Relaxed crystal structures

PbSe (P63/mmc), relaxed in r2SCAN+rVV10:
{"group": "P6_3/mmc", "cell": {"a": 4.283, "c": 14.685}, "sites": [["Pb", "4f", "1/3", "2/3", 0.1231], ["Se", "2a", 0, 0, 0], ["Se", "2d", "1/3", "2/3", 0.75]]}

PbSe (P4/m), relaxed in r2SCAN+rVV10:
{"group": "P4/m", "cell": {"a": 9.626, "c": 6.102}, "sites": [["Pb", "4j", 0.3027, 0.9006, 0], ["Se", "4k", 0.2996, 0.8996, 0.5], ["Se", "4j", 0.4157, 0.193, 0], ["Pb", "4k", 0.4046, 0.1929, 0.5], ["Pb", "1c", 0.5, 0.5, 0], ["Se", "1d", 0.5, 0.5, 0.5]]}

PbSe (I41/a), relaxed in r2SCAN+rVV10:
{"group": "I4_1/a", "origin": 1, "cell": {"a": 12.284, "c": 6.2}, "sites": [["Pb", "16f", 0.0898, 0.1376, 0.2647], ["Se", "16f", 0.0868, 0.1365, 0.7531]]}

PbSe (P4/nmm), relaxed in r2SCAN+rVV10:
{"group": "P4/nmm", "origin": 1, "cell": {"a": 5.276, "c": 4.072}, "sites": [["Pb", "2c", 0, 0.5, 0.3347], ["Se", "2a", 0, 0, 0]]}
